Relaxed surfaces of Sr2NaZr4Zn12 (R3m)

Miller indices refer to the conventional cell with roughly a = 4.3 Å, c = 72.1 Å. A slab's termination, or an adsorbate's site, needn't be the most stable one. Unless it was free, the lattice is the bulk crystal's, which may come from another functional.

A (0001) slab (1 Na, 2 Sr, 12 Zn and 4 Zr atoms), relaxed in r2SCAN+rVV10 with the first 11 atoms held:
19
Lattice="4.3564 0 0 -2.1782 3.7728 0 0 0 35.9644" pbc="T T F"
Zn 2.178 1.258 12.638
Zn 0 2.515 12.636
Zr 0 0 14.242
Zn 2.178 1.258 15.534
Zn 0 2.515 15.538
Sr 0 0 17.864
Zn 2.178 1.258 20.198
Zn 0 2.515 20.195
Zr 0 0 21.485
Zn 2.178 1.258 23.098
Zn 0 2.515 23.094
Na 0 0 7.786
Zn 2.178 1.258 9.713
Zn 0 2.515 9.713
Zr 0 0 10.996
Zr 0 0 24.712
Zn 2.178 1.258 26.017
Zn 0 2.515 26.017
Sr 0 0 28.261

A (11-20) slab (5 Na, 10 Sr, 60 Zn and 20 Zr atoms), relaxed in r2SCAN+rVV10:
95
Lattice="7.5456 0 0 2.5152 23.9851 0 0 0 24.1129" pbc="T T F"
Sr 7.545 0.012 7.319
Sr 7.515 9.961 7.308
Zn 2.509 2.497 7.624
Zn 5.008 2.493 7.626
Zn 2.496 7.808 7.587
Zn 4.996 7.8 7.587
Zn 5.05 21.533 7.628
Zn 7.56 21.529 7.628
Zn 2.467 5.167 7.67
Zn 5.036 5.159 7.669
Na 2.479 13.989 7.747
Zn 5.067 16.266 7.695
Zn 7.558 16.273 7.694
Zn 5.027 18.873 7.668
Zn 7.594 18.872 7.671
Zr 7.529 3.695 7.828
Zr 2.536 20.308 7.839
Zr 7.521 6.613 7.86
Zr 2.54 17.42 7.852
Sr 3.773 0.015 9.616
Sr 3.729 10.251 9.642
Na 6.358 13.854 9.685
Zn 1.236 2.253 9.865
Zn 6.279 2.25 9.864
Zr 3.754 3.588 9.923
Zn 1.252 5.161 9.942
Zn 6.25 5.156 9.94
Zr 3.749 6.767 9.941
Zn 1.227 8.073 9.868
Zn 6.264 8.091 9.863
Zn 3.795 15.865 9.866
Zn 8.834 15.885 9.872
Zn 3.817 18.835 9.94
Zn 8.804 18.835 9.941
Zr 6.307 20.426 9.91
Zn 3.783 21.75 9.874
Zn 8.827 21.748 9.873
Zr 6.311 17.206 10.014
Sr 0 0.005 12.056
Zn 2.51 2.199 12.056
Zn 5.003 2.199 12.056
Zr 7.525 3.583 12.056
Zn 2.497 5.162 12.056
Zn 5.004 5.169 12.056
Zr 7.518 6.756 12.056
Zn 2.488 8.191 12.056
Zn 5.003 8.175 12.056
Sr 7.5 10.354 12.056
Na 2.596 13.78 12.056
Zn 5.056 15.732 12.056
Zn 7.58 15.734 12.056
Zr 2.546 17.185 12.056
Zn 5.057 18.869 12.056
Zn 7.564 18.866 12.056
Zr 2.536 20.395 12.056
Zn 5.058 21.801 12.056
Zn 7.552 21.798 12.056
Zr 6.311 17.206 14.099
Zn 1.236 2.253 14.248
Zn 6.279 2.25 14.249
Zr 3.754 3.588 14.19
Zn 1.252 5.161 14.171
Zn 6.25 5.156 14.173
Zr 3.749 6.767 14.172
Zn 1.227 8.073 14.245
Zn 6.264 8.091 14.25
Zn 3.795 15.865 14.247
Zn 8.834 15.885 14.241
Zn 3.817 18.835 14.173
Zn 8.804 18.835 14.172
Zr 6.307 20.426 14.203
Zn 3.783 21.75 14.239
Zn 8.827 21.748 14.24
Na 6.358 13.854 14.428
Sr 3.773 0.015 14.497
Sr 3.729 10.251 14.471
Zr 7.529 3.695 16.285
Zr 7.521 6.613 16.253
Zr 2.54 17.42 16.261
Zr 2.536 20.308 16.274
Zn 2.467 5.167 16.443
Zn 5.036 5.159 16.444
Na 2.479 13.989 16.366
Zn 5.067 16.266 16.417
Zn 7.558 16.273 16.419
Zn 5.027 18.873 16.445
Zn 7.594 18.872 16.442
Zn 2.509 2.497 16.488
Zn 5.008 2.493 16.487
Zn 2.496 7.808 16.526
Zn 4.996 7.8 16.526
Zn 5.05 21.533 16.485
Zn 7.56 21.529 16.485
Sr 7.545 0.012 16.794
Sr 7.515 9.961 16.805

A (11-26) slab (5 Na, 10 Sr, 60 Zn and 20 Zr atoms), relaxed in r2SCAN+rVV10 with the first 39 atoms held:
95
Lattice="7.5456 0 0 2.5152 24.3775 0 0 0 27.6476" pbc="T T F"
Sr 6.288 21.654 11.66
Na 2.515 11.264 11.986
Zn 8.803 23.947 12.076
Zn 3.773 23.95 12.077
Zr 3.773 0.839 12.307
Zn 5.03 13.243 12.346
Zn 7.546 13.249 12.347
Zn 1.258 2.426 12.595
Zn 6.288 2.422 12.594
Zr 2.515 14.512 12.576
Zr 3.773 4.01 12.883
Zn 5.03 16.121 12.868
Zn 7.546 16.122 12.869
Zn 1.258 5.28 13.113
Zn 6.288 5.289 13.115
Zr 2.515 17.701 13.156
Zn 5.03 18.976 13.387
Zn 7.546 18.972 13.386
Sr 3.773 7.509 13.518
Sr 2.515 21.265 13.803
Na 6.288 10.875 14.129
Zn 5.03 23.558 14.219
Zn 7.546 23.561 14.22
Zr 7.546 0.449 14.45
Zn 3.773 12.86 14.49
Zn 8.803 12.854 14.489
Zn 2.515 2.033 14.737
Zn 5.03 2.036 14.738
Zr 6.288 14.123 14.719
Zr 7.546 3.621 15.026
Zn 3.773 15.733 15.012
Zn 8.803 15.732 15.012
Zn 2.515 4.9 15.258
Zn 5.03 4.891 15.256
Zr 6.288 17.312 15.299
Zn 3.773 18.583 15.53
Zn 8.803 18.586 15.53
Sr 7.546 7.12 15.661
Sr 6.288 20.875 15.946
Na 2.506 12.419 7.555
Zn 5.029 14.422 8.074
Zn 7.541 14.423 8.074
Zr 2.513 15.561 8.441
Zn 4.997 17.016 8.558
Zn 7.575 17.019 8.558
Zr 2.514 18.401 8.997
Zn 5.033 19.662 9.045
Zn 7.542 19.664 9.047
Sr 2.515 22.127 9.205
Na 6.262 11.793 9.836
Zn 2.518 0.123 9.9
Zn 5.032 0.126 9.9
Zn 3.764 13.684 10.176
Zn 8.806 13.673 10.174
Zr 7.548 1.323 10.273
Zn 2.488 2.81 10.388
Zn 5.06 2.807 10.387
Zr 6.286 14.974 10.497
Zr 7.546 4.228 10.826
Zn 2.514 5.476 10.824
Zn 5.029 5.464 10.818
Zn 3.787 16.546 10.789
Zn 8.787 16.548 10.789
Sr 7.536 7.659 11.034
Zr 6.287 18.097 11.031
Zn 3.763 19.425 11.264
Zn 8.812 19.425 11.265
Na 2.606 10.556 16.315
Zn 3.763 23.115 16.352
Zn 8.813 23.114 16.352
Zr 3.773 0.076 16.581
Zn 5.032 12.736 16.745
Zn 7.552 12.716 16.733
Zn 1.267 1.612 16.807
Zn 6.278 1.612 16.807
Zr 2.514 13.949 16.803
Zr 3.771 3.179 17.129
Zn 4.998 15.368 17.227
Zn 7.573 15.362 17.224
Zr 2.513 16.83 17.332
Zn 1.255 4.483 17.426
Zn 6.288 4.493 17.429
Zn 5.027 18.035 17.703
Zn 7.545 18.035 17.702
Sr 3.763 6.516 17.999
Sr 2.515 20.416 18.388
Zn 5.036 22.888 18.567
Zn 7.539 22.888 18.566
Zr 2.514 24.14 18.634
Zn 2.48 1.184 19.046
Zn 5.064 1.186 19.048
Zr 7.545 2.656 19.113
Zn 2.524 3.769 19.623
Zn 5.023 3.777 19.621
Sr 7.555 5.701 20.355

A (11-23) slab (5 Na, 10 Sr, 60 Zn and 20 Zr atoms), relaxed in r2SCAN+rVV10 with the first 37 atoms held:
95
Lattice="7.5456 0 0 -1.2576 24.0838 0 0 0 25.9371" pbc="T T F"
Zn 2.515 1.534 10.999
Zn 5.03 1.537 11
Zr 0 2.819 11.116
Zn 2.515 4.422 11.262
Zn 5.03 4.425 11.262
Zr 0 6.029 11.408
Zn 2.515 7.324 11.525
Zn 5.03 7.315 11.524
Sr 0 9.571 11.729
Na 2.515 12.978 12.039
Zn 0 14.987 12.221
Zn 5.03 14.981 12.221
Zr 2.515 16.265 12.337
Zn 0 17.895 12.485
Zn 5.03 17.893 12.485
Zr 2.515 19.493 12.63
Zn 0 20.78 12.747
Zn 5.03 20.783 12.747
Sr 2.515 23.1 12.958
Zn 1.258 1.34 13.169
Zn 6.288 1.337 13.169
Zr 3.773 2.622 13.285
Zn 1.258 4.228 13.431
Zn 6.288 4.225 13.431
Zr 3.773 5.832 13.577
Zn 1.258 7.118 13.694
Zn 6.288 7.127 13.694
Sr 3.773 9.374 13.899
Na 6.288 12.781 14.208
Zn 1.258 14.784 14.39
Zn 3.773 14.79 14.39
Zr 6.288 16.068 14.506
Zn 1.258 17.696 14.654
Zn 3.773 17.698 14.654
Zr 6.288 19.296 14.8
Zn 1.258 20.586 14.917
Zn 3.773 20.583 14.916
Na 2.457 13.628 7.674
Zn -0.014 15.79 7.872
Zn 5.024 15.762 7.878
Zr 2.511 16.935 8.13
Zn 0.032 18.404 8.11
Zn 5 18.392 8.11
Zn 0 21.066 8.344
Zn 5.037 21.063 8.34
Sr 2.517 23.55 8.278
Zr 2.518 19.815 8.426
Zn 1.258 1.918 8.768
Zn 6.289 1.917 8.767
Zn 1.288 4.612 9.028
Zn 6.26 4.616 9.028
Zr 3.775 3.124 9.051
Zn 1.255 7.293 9.225
Zn 6.288 7.306 9.231
Sr 3.759 9.49 9.236
Zr 3.773 6.066 9.339
Na 6.238 13.258 9.824
Zn 1.252 15.218 10.028
Zn 3.759 15.216 10.029
Zr 6.281 16.537 10.231
Zn 1.241 18.133 10.375
Zn 3.787 18.13 10.376
Zr 6.288 19.703 10.48
Zn 1.265 21.045 10.588
Zn 3.767 21.044 10.589
Sr 6.289 23.336 10.585
Zn 2.522 1.087 15.338
Zn 5.023 1.087 15.338
Sr 6.287 22.882 15.331
Zr -0.002 2.44 15.438
Zn 2.504 4.002 15.532
Zn 5.039 4.002 15.533
Zr -0.003 5.586 15.713
Zn 2.512 6.896 15.884
Zn 5.026 6.902 15.886
Sr -0.001 9.023 16.271
Na 2.585 12.632 16.389
Zn 0.006 14.846 16.632
Zn 5.031 14.863 16.64
Zr 2.514 16.078 16.597
Zn 0.028 17.523 16.891
Zn 4.997 17.528 16.894
Zr 2.513 18.994 16.866
Zn 0.001 20.213 17.143
Zn 5.028 20.211 17.144
Zr 3.774 2.326 17.507
Zn 1.253 1.088 17.582
Zn 6.295 1.092 17.585
Sr 2.515 22.666 17.627
Zn 1.29 3.775 17.8
Zn 6.253 3.785 17.803
Zr 3.768 5.248 17.752
Zn 1.243 6.409 18.139
Zn 6.284 6.428 18.133
Sr 3.736 8.502 18.59

A (11-29) slab (5 Na, 10 Sr, 60 Zn and 20 Zr atoms), relaxed in r2SCAN+rVV10 with the first 49 atoms held:
95
Lattice="7.5456 0 0 -1.2576 24.8593 0 0 0 29.2121" pbc="T T F"
Na 2.515 8.756 11.903
Zr 3.773 1.452 12.171
Zn 0 10.702 12.434
Zn 5.03 10.696 12.432
Zn 1.258 2.697 12.51
Zn 6.288 2.706 12.513
Sr 6.288 19.135 12.473
Zr 2.515 11.941 12.771
Sr 3.773 4.883 13.106
Zn 1.258 21.384 13.086
Zn 3.773 21.386 13.087
Zn 0 13.52 13.201
Zn 5.03 13.518 13.201
Zr 6.288 22.628 13.425
Zr 2.515 15.068 13.623
Zn 1.258 24.181 13.848
Zn 3.773 24.184 13.849
Na 6.288 8.183 14.005
Zn 0 16.314 13.963
Zn 5.03 16.318 13.963
Zr 0 0.879 14.273
Zn 1.258 10.124 14.534
Zn 3.773 10.13 14.535
Zn 2.515 2.133 14.614
Zn 5.03 2.124 14.612
Sr 2.515 18.562 14.575
Zr 6.288 11.368 14.873
Sr 0 4.31 15.207
Zn 0 20.814 15.188
Zn 5.03 20.811 15.188
Zn 1.258 12.945 15.302
Zn 3.773 12.947 15.303
Zr 2.515 22.055 15.527
Zr 6.288 14.495 15.725
Zn 5.03 23.609 15.95
Zn 0 23.612 15.951
Na 2.515 7.61 16.106
Zn 1.258 15.745 16.065
Zn 3.773 15.742 16.064
Zr 3.773 0.306 16.374
Zn 0 9.557 16.637
Zn 5.03 9.551 16.635
Zn 1.258 1.552 16.713
Zn 6.288 1.56 16.716
Sr 6.288 17.99 16.677
Zr 2.515 10.795 16.974
Sr 3.773 3.737 17.309
Zn 1.258 20.238 17.289
Zn 3.773 20.241 17.29
Na 2.515 10.411 7.471
Zn 0.002 12.257 8.259
Zn 5.03 12.257 8.26
Zr 2.516 13.357 8.74
Zn 0.03 14.796 8.99
Zn 5 14.796 8.988
Zr 2.514 16.137 9.551
Zn -0.006 17.385 9.707
Zn 5.036 17.385 9.707
Na 6.281 9.519 9.759
Sr 2.515 19.844 10.088
Zn 1.264 11.323 10.298
Zn 3.766 11.322 10.297
Zr 6.288 12.578 10.728
Zn 0.008 22.192 10.975
Zn 5.022 22.191 10.975
Zn 1.243 14.122 11.167
Zn 3.787 14.126 11.168
Zr 6.288 15.639 11.549
Zr 2.515 23.349 11.453
Zn 0.039 24.848 11.718
Zn 4.99 24.848 11.716
Zn 1.266 16.954 11.892
Zn 3.764 16.955 11.893
Zn 0.043 12.276 17.428
Zn 4.987 12.277 17.427
Zr 6.289 21.516 17.619
Zr 2.515 13.763 17.694
Zn 1.25 23.016 17.982
Zn 3.78 23.014 17.981
Zn 0.011 14.922 18.171
Zn 5.018 14.924 18.171
Zr 6.288 24.544 18.44
Zn 2.52 0.962 18.844
Zn 5.028 0.968 18.846
Sr 2.515 17.303 19.037
Zn -0.008 19.765 19.461
Zn 5.037 19.764 19.461
Sr 0.009 2.892 19.613
Zr 2.515 21.004 19.657
Zn 0.035 22.386 20.173
Zn 4.997 22.386 20.173
Zr 2.518 23.852 20.368
Zn 1.254 0.046 20.976
Zn 6.296 0.047 20.975
Sr 3.775 1.901 21.875

A (11-26) slab (5 Na, 10 Sr, 60 Zn and 20 Zr atoms), relaxed in r2SCAN+rVV10 with the first 35 atoms held:
95
Lattice="7.5456 0 0 2.5152 24.3775 0 0 0 25.8312" pbc="T T F"
Zr 3.773 6.346 11.066
Zn 5.03 18.456 11.052
Zn 7.546 18.458 11.052
Zn 1.258 7.616 11.297
Zn 6.288 7.625 11.299
Zr 2.515 20.037 11.339
Zn 5.03 21.311 11.571
Zn 7.546 21.308 11.57
Sr 3.773 9.845 11.702
Sr 2.515 23.6 11.986
Na 6.288 13.21 12.313
Zn 2.515 1.516 12.403
Zn 5.03 1.519 12.403
Zr 7.546 2.785 12.633
Zn 3.773 15.196 12.674
Zn 8.803 15.189 12.673
Zn 2.515 4.369 12.921
Zn 5.03 4.372 12.922
Zr 6.288 16.458 12.903
Zr 7.546 5.957 13.209
Zn 3.773 18.069 13.195
Zn 8.803 18.067 13.195
Zn 2.515 7.236 13.442
Zn 5.03 7.227 13.44
Zr 6.288 19.648 13.482
Zn 3.773 20.919 13.713
Zn 8.803 20.922 13.714
Sr 7.546 9.456 13.845
Sr 6.288 23.211 14.129
Zn 1.258 1.13 14.547
Zn 6.288 1.127 14.546
Na 2.515 12.821 14.456
Zr 3.773 2.396 14.776
Zn 5.03 14.8 14.816
Zn 7.546 14.806 14.817
Sr 7.548 0.058 7.663
Na 6.238 14.274 8.015
Zn 2.52 2.489 8.078
Zn 5.028 2.491 8.079
Zn 8.801 16.432 8.399
Zn 3.758 16.458 8.395
Zr 7.548 3.666 8.483
Zn 2.484 5.145 8.595
Zn 5.065 5.14 8.595
Zr 6.285 17.541 8.71
Zn 3.8 19.045 8.873
Zn 8.778 19.034 8.872
Zr 7.546 6.546 9.038
Zn 2.513 7.801 9.005
Zn 5.03 7.789 8.997
Sr 7.532 9.971 9.199
Zr 6.29 20.411 9.292
Zn 3.77 21.745 9.331
Zn 8.809 21.745 9.33
Sr 6.29 24.033 9.674
Na 2.466 13.701 10.12
Zn 1.258 1.904 10.254
Zn 6.289 1.904 10.253
Zr 3.773 3.216 10.505
Zn 5.027 15.648 10.487
Zn 7.53 15.645 10.485
Zn 1.27 4.745 10.84
Zn 6.277 4.744 10.839
Zr 2.509 16.917 10.843
Zn 1.27 3.968 14.998
Zn 6.274 3.969 14.997
Zr 2.517 16.116 15.008
Zr 3.77 5.523 15.319
Zn 5.011 17.689 15.274
Zn 7.564 17.687 15.274
Zn 1.254 6.825 15.602
Zn 6.283 6.82 15.6
Zr 2.513 19.261 15.599
Zn 5.049 20.547 15.877
Zn 7.524 20.548 15.877
Sr 3.77 8.906 16.176
Sr 2.516 22.801 16.529
Na 6.349 12.471 16.602
Zn 2.513 0.905 16.778
Zn 5.036 0.899 16.775
Zr 7.546 2.157 16.848
Zn 3.765 14.635 17.005
Zn 8.817 14.65 17.014
Zr 6.287 15.882 17.085
Zn 2.484 3.572 17.247
Zn 5.057 3.562 17.243
Zr 7.54 5.024 17.311
Zn 3.804 17.236 17.523
Zn 8.769 17.243 17.525
Zr 6.287 18.681 17.584
Zn 2.512 6.172 17.804
Zn 5.014 6.153 17.807
Zn 3.767 19.818 17.963
Zn 8.805 19.823 17.964
Sr 7.508 8.194 18.436

A (11-23) slab (5 Na, 10 Sr, 60 Zn and 20 Zr atoms), relaxed in r2SCAN+rVV10 with the first 35 atoms held:
95
Lattice="7.5456 0 0 -1.2576 24.0838 0 0 0 26.0646" pbc="T T F"
Zn 2.515 4.816 11.08
Zn 5.03 4.819 11.08
Zr 0 6.423 11.226
Zn 2.515 7.718 11.343
Zn 5.03 7.709 11.342
Sr 0 9.965 11.547
Na 2.515 13.372 11.857
Zn 0 15.381 12.039
Zn 5.03 15.375 12.039
Zr 2.515 16.659 12.155
Zn 0 18.289 12.303
Zn 5.03 18.288 12.303
Zr 2.515 19.887 12.448
Zn 0 21.174 12.565
Zn 5.03 21.177 12.566
Sr 2.515 23.494 12.776
Zn 1.258 1.734 12.987
Zn 6.288 1.731 12.987
Zr 3.773 3.016 13.103
Zn 1.258 4.622 13.249
Zn 6.288 4.619 13.249
Zr 3.773 6.226 13.395
Zn 1.258 7.512 13.512
Zn 6.288 7.521 13.513
Sr 3.773 9.768 13.717
Na 6.288 13.175 14.026
Zn 1.258 15.178 14.208
Zn 3.773 15.184 14.208
Zr 6.288 16.462 14.325
Zn 1.258 18.09 14.472
Zn 3.773 18.092 14.473
Zr 6.288 19.69 14.618
Zn 1.258 20.98 14.735
Zn 3.773 20.977 14.735
Sr 6.288 23.297 14.945
Zn -0.015 16.223 7.712
Zn 5.037 16.209 7.715
Zn 0.037 18.814 7.92
Zn 4.997 18.808 7.922
Zr 2.515 17.333 7.988
Sr 2.516 23.957 8.094
Zr 2.517 20.218 8.238
Zn -0.006 21.468 8.164
Zn 5.039 21.469 8.164
Zn 1.255 2.346 8.591
Zn 6.298 2.342 8.59
Zn 1.292 5.027 8.844
Zn 6.26 5.038 8.846
Zr 3.778 3.536 8.857
Zn 1.25 7.704 9.046
Sr 3.737 9.896 9.048
Zn 6.285 7.736 9.058
Zr 3.774 6.483 9.159
Na 6.269 13.667 9.633
Zn 1.27 15.597 9.832
Zn 3.754 15.597 9.834
Zr 6.286 16.916 10.06
Zn 1.242 18.528 10.195
Zn 3.789 18.524 10.195
Zr 6.288 20.099 10.298
Zn 1.263 21.434 10.404
Zn 3.768 21.434 10.405
Sr 6.289 23.748 10.38
Zn 2.524 1.92 10.79
Zn 5.024 1.921 10.791
Zr 0 3.26 10.954
Zn 2.524 1.482 15.152
Zn 5.021 1.484 15.151
Zr -0.001 2.838 15.254
Zn 2.506 4.396 15.353
Zn 5.039 4.4 15.353
Zr 0.001 5.979 15.533
Zn 2.516 7.307 15.707
Zn 5.028 7.283 15.703
Sr -0.017 9.426 16.115
Na 2.54 13.028 16.345
Zr 2.503 16.413 16.399
Zn -0.009 15.105 16.453
Zn 5.025 15.165 16.473
Zn 0.022 17.86 16.69
Zn 4.989 17.869 16.696
Zr 2.507 19.356 16.688
Zn 0.001 20.586 16.948
Zn 5.019 20.575 16.95
Zr 3.772 2.716 17.324
Zn 1.251 1.467 17.38
Zn 6.294 1.467 17.38
Sr 2.515 23.05 17.403
Zn 1.291 4.169 17.617
Zn 6.254 4.17 17.616
Zr 3.772 5.644 17.575
Zn 1.253 6.816 17.951
Zn 6.292 6.81 17.955
Na 6.186 13.003 18.166
Sr 3.781 8.936 18.404

A (10-11) slab (3 Na, 6 Sr, 36 Zn and 12 Zr atoms), relaxed in r2SCAN+rVV10 with the first 19 atoms held:
57
Lattice="4.3564 0 0 -2.1782 24.018 0 0 0 26.2998" pbc="T T F"
Zn 0 8.257 11.468
Zn 0 5.359 11.62
Zn 0 2.463 11.771
Zn 2.178 21.824 12.016
Zn 2.178 18.932 12.167
Zn 2.178 16.016 12.32
Sr 2.178 10.585 12.605
Zr 2.178 7.034 12.791
Zr 2.178 3.814 12.96
Sr 2.178 0.199 13.149
Zr 0 20.6 13.339
Zr 0 17.363 13.509
Na 0 14.067 13.682
Zn 0 8.397 13.979
Zn 0 5.488 14.131
Zn 0 2.592 14.283
Zn 2.178 21.959 14.527
Zn 2.178 19.062 14.679
Zn 2.178 16.141 14.832
Zn 2.178 7.716 7.579
Zn 2.178 2.511 7.892
Zn 2.178 5.124 7.858
Zn 0 21.369 8.166
Zn 0 18.757 8.429
Zn 0 16.1 8.508
Sr 0 10.154 8.681
Zr 0 6.729 9.027
Sr 2.178 24.005 9.097
Zr 0 3.663 9.207
Zr 2.178 20.357 9.585
Zr 2.178 17.288 9.803
Na 2.178 13.909 9.868
Zn 2.178 8.172 10.206
Zn 2.178 5.281 10.419
Zn 2.178 2.359 10.518
Zn 0 21.789 10.761
Zn 0 18.9 10.966
Zn 0 15.937 11.079
Zn 2.178 8.415 15.246
Zn 2.178 5.538 15.335
Zn 2.178 2.623 15.539
Zn 0 22.054 15.777
Zn 0 19.157 15.877
Zn 0 16.201 16.074
Zr 0 7.117 16.568
Sr 0 10.566 16.584
Zr 0 4.051 16.706
Zr 2.178 20.755 17.097
Sr 0 0.412 17.205
Zr 2.178 17.681 17.196
Na 2.178 14.37 17.474
Zn 2.178 5.644 17.898
Zn 2.178 8.24 17.914
Zn 2.178 3.045 18.138
Zn 0 19.29 18.416
Zn 0 21.907 18.407
Zn 0 16.653 18.616

A (01-12) slab (3 Na, 6 Sr, 36 Zn and 12 Zr atoms), relaxed in r2SCAN+rVV10 with the first 23 atoms held:
57
Lattice="4.3564 0 0 0 24.1166 0 0 0 27.1049" pbc="T T F"
Zn 2.178 15.36 11.452
Zn 0 4.678 11.597
Zn 2.178 18.264 11.757
Zn 0 7.576 11.9
Zn 2.178 21.145 12.059
Zn 2.178 1.666 12.545
Na 0 13.222 12.493
Zn 2.178 4.551 12.848
Zr 0 16.505 12.837
Zn 2.178 7.436 13.15
Zr 0 19.729 13.175
Sr 0 23.331 13.553
Zr 0 2.815 13.93
Zn 2.178 15.091 13.953
Zr 0 6.021 14.266
Zn 2.178 18 14.258
Sr 0 9.558 14.637
Zn 2.178 20.886 14.561
Zn 2.178 1.401 15.046
Zn 0 14.967 15.204
Zn 2.178 4.285 15.349
Zn 0 17.871 15.509
Zn 2.178 7.183 15.653
Zn 0 16.102 7.691
Zn 0 18.698 8.045
Zn 0 21.308 8.183
Na 2.178 13.794 8.589
Zn 0 2.331 8.716
Zn 0 4.92 9.063
Zn 0 7.515 9.222
Zr 2.178 17.019 9.184
Zr 2.178 20.088 9.424
Sr 2.178 23.764 9.515
Zr 2.178 3.259 10.195
Zn 0 15.463 10.207
Zr 2.178 6.321 10.503
Zn 0 18.431 10.57
Sr 2.178 9.773 10.657
Zn 0 21.311 10.816
Zn 0 1.772 11.288
Zn 0 20.768 15.813
Zn 0 1.237 16.293
Zn 0 4.147 16.544
Na 2.178 12.878 16.477
Zr 2.178 16.23 16.538
Zn 0 7.017 16.905
Zr 2.178 19.288 16.92
Sr 2.178 22.907 17.59
Zr 2.178 2.468 17.67
Zn 0 15.007 17.803
Zr 2.178 5.522 18.013
Zn 0 17.637 18.021
Zn 0 20.226 18.389
Sr 2.178 8.905 18.514
Zn 0 1.253 18.925
Zn 0 3.86 19.093
Zn 0 6.434 19.508

A (10-14) slab (3 Na, 6 Sr, 36 Zn and 12 Zr atoms), relaxed in r2SCAN+rVV10 with the first 27 atoms held:
57
Lattice="4.3564 0 0 0 24.5069 0 0 0 28.5898" pbc="T T F"
Zn 2.178 4.865 11.988
Zr 2.178 17.017 12.009
Sr 0 10.18 12.158
Zn 0 21.715 12.309
Zn 2.178 2.027 12.583
Na 2.178 13.786 12.687
Zr 0 6.7 12.888
Zn 0 18.875 12.905
Zr 0 3.545 13.55
Zn 0 16.013 13.505
Zn 2.178 21.97 13.541
Zn 2.178 8.23 13.852
Zn 2.178 19.135 14.135
Sr 0 0.001 14.293
Zn 2.178 5.378 14.45
Zn 2.178 16.277 14.734
Zn 2.178 2.541 15.045
Zr 0 20.964 15.036
Zn 0 8.479 15.085
Zn 0 5.64 15.68
Zr 0 17.791 15.702
Sr 2.178 10.954 15.851
Zn 2.178 22.489 16.001
Zn 0 2.802 16.276
Na 0 14.56 16.379
Zr 2.178 7.474 16.581
Zn 2.178 19.65 16.597
Zn 0 6.525 7.616
Zn 0 4.022 8.305
Sr 2.178 9.056 8.307
Zn 0 1.452 8.762
Zr 2.178 5.802 9.212
Zn 0 20.862 9.821
Zr 2.178 2.804 9.866
Zn 0 7.426 10.143
Sr 2.178 23.647 10.336
Zn 0 18.298 10.455
Zn 0 4.593 10.817
Zn 0 15.635 10.934
Zn 0 1.718 11.367
Zn 2.178 7.719 11.357
Zr 2.178 20.089 11.374
Zr 2.178 4.418 17.212
Zn 2.178 16.724 17.213
Zn 0 22.781 17.216
Zn 0 8.838 17.7
Zn 0 19.928 17.757
Zn 0 6.224 18.145
Sr 2.178 0.865 18.251
Zn 0 17.013 18.43
Zr 2.178 21.701 18.729
Zn 0 3.653 18.768
Zr 2.178 18.659 19.273
Zn 0 23.049 19.827
Zn 0 20.461 20.238
Na 2.178 15.598 20.3
Zn 0 17.934 20.871
